Relaxed structures: β-Al0.75In0.5Ga0.75O3/β-Al1.25In0.5Ga0.25O3 on β-Al0.5Ga1.5O3(010)

Each layer is strained to the substrate's lattice, and an alloy is one ordered cell. In a superlattice, the layers' middles were held while the interfaces relaxed.

A superlattice of the two layers (Al29Ga13In14O84), relaxed in r2SCAN:
140
Lattice="5.761 0 0 -2.9107 11.788 0 0 0 21.8022" pbc="T T T"
Al 4.303 0.983 0.019
O 0.145 1.751 0.012
O 2.797 6.064 0.037
In -0.06 7.837 0.018
O 0.149 9.991 0.026
O 2.687 10.05 0.014
Ga 0.013 4.757 1.531
O -1.454 11.705 1.512
O 4.299 0.123 1.578
Al 1.261 1.718 1.573
O 1.459 3.63 1.568
O 4.263 3.81 1.562
Ga 2.847 7.045 1.594
O -1.403 7.994 1.581
O 1.392 8.152 1.569
Al 1.552 10.089 1.559
Al 4.302 0.975 3.142
O 0.146 1.745 3.135
O 2.697 1.794 3.127
In 2.927 3.925 3.132
O 0.065 5.716 3.12
O 2.8 6.057 3.149
In -0.06 7.843 3.143
O 0.201 9.977 3.142
O 2.649 10.012 3.133
Ga -1.462 10.802 3.117
O 4.308 0.116 4.704
Al 1.262 1.73 4.704
O 1.462 3.632 4.704
O 4.262 3.807 4.704
Ga 0.012 4.748 4.704
Ga 2.848 7.043 4.704
O -1.407 8.007 4.704
O 1.386 8.141 4.704
Al 1.551 10.08 4.704
O -1.455 11.729 4.704
Al 4.303 0.977 6.273
O 0.142 1.758 6.273
O 2.701 1.8 6.273
In 2.926 3.928 6.273
O 0.072 5.72 6.273
O 2.81 6.063 6.273
In -0.065 7.84 6.273
O 0.203 9.973 6.273
O 2.647 10.001 6.273
Ga -1.464 10.787 6.273
O 4.303 0.119 7.837
Al 1.253 1.731 7.833
O 1.46 3.635 7.844
O 4.262 3.821 7.845
Ga 2.853 7.046 7.827
O -1.396 7.995 7.845
O 1.39 8.14 7.837
Al 1.548 10.081 7.845
O -1.451 11.73 7.847
Ga 0.015 4.764 7.872
Al 4.303 0.975 9.4
O 0.146 1.746 9.404
O 2.702 1.805 9.434
In 2.925 3.931 9.419
O 2.798 6.063 9.383
In -0.048 7.821 9.403
O 0.203 9.966 9.397
O 2.65 10.008 9.406
Ga -1.458 10.793 9.427
O 0.074 5.682 9.489
Ga 2.857 7.043 10.941
O 4.299 0.115 10.959
Al 1.27 1.723 10.962
O 1.414 3.657 10.967
O 4.288 3.884 10.971
Al 0.017 4.735 11.001
O -1.398 8 10.957
O 1.4 8.148 10.969
Al 1.553 10.083 10.979
O -1.452 11.704 11.026
Al 4.303 0.981 12.512
O 0.143 1.753 12.519
O 2.701 1.815 12.529
In 2.92 3.939 12.521
O 0.073 5.643 12.538
O 2.791 6.067 12.5
In -0.049 7.808 12.511
O 0.151 9.978 12.512
O 2.689 10.046 12.522
Al -1.46 10.79 12.538
O 4.292 0.119 14.064
Al 1.273 1.711 14.063
O 1.413 3.656 14.069
O 4.286 3.885 14.071
Al 0.016 4.736 14.078
Ga 2.854 7.04 14.059
O -1.394 7.984 14.065
O 1.402 8.155 14.065
Al 1.555 10.089 14.071
O -1.451 11.675 14.073
Al 4.302 0.982 15.616
O 0.148 1.737 15.616
O 2.696 1.807 15.616
In 2.917 3.936 15.616
O 0.07 5.645 15.616
O 2.783 6.062 15.616
In -0.043 7.814 15.616
O 0.151 9.983 15.616
O 2.689 10.054 15.616
Al -1.458 10.798 15.616
O 4.29 0.121 17.163
Al 1.272 1.707 17.163
O 1.411 3.654 17.163
O 4.288 3.881 17.163
Al 0.015 4.738 17.163
Ga 2.857 7.046 17.163
O -1.394 7.989 17.163
O 1.406 8.158 17.163
Al 1.554 10.092 17.163
O -1.45 11.674 17.163
Al 4.304 0.979 18.716
O 0.15 1.736 18.714
O 2.699 1.807 18.711
In 2.916 3.938 18.707
O 0.071 5.653 18.693
O 2.786 6.07 18.723
In -0.047 7.819 18.717
O 0.152 9.985 18.713
O 2.689 10.055 18.71
Al -1.459 10.8 18.708
Al 0.015 4.738 20.225
O 4.296 0.118 20.268
Al 1.279 1.708 20.267
O 1.411 3.657 20.255
O 4.288 3.884 20.251
Ga 2.851 7.046 20.281
O -1.405 8.005 20.263
O 1.4 8.163 20.268
Al 1.562 10.091 20.258
O -1.453 11.671 20.254
O 0.072 5.692 21.728
O 2.699 1.807 21.785
In 2.919 3.934 21.797
Al -1.463 10.799 21.796
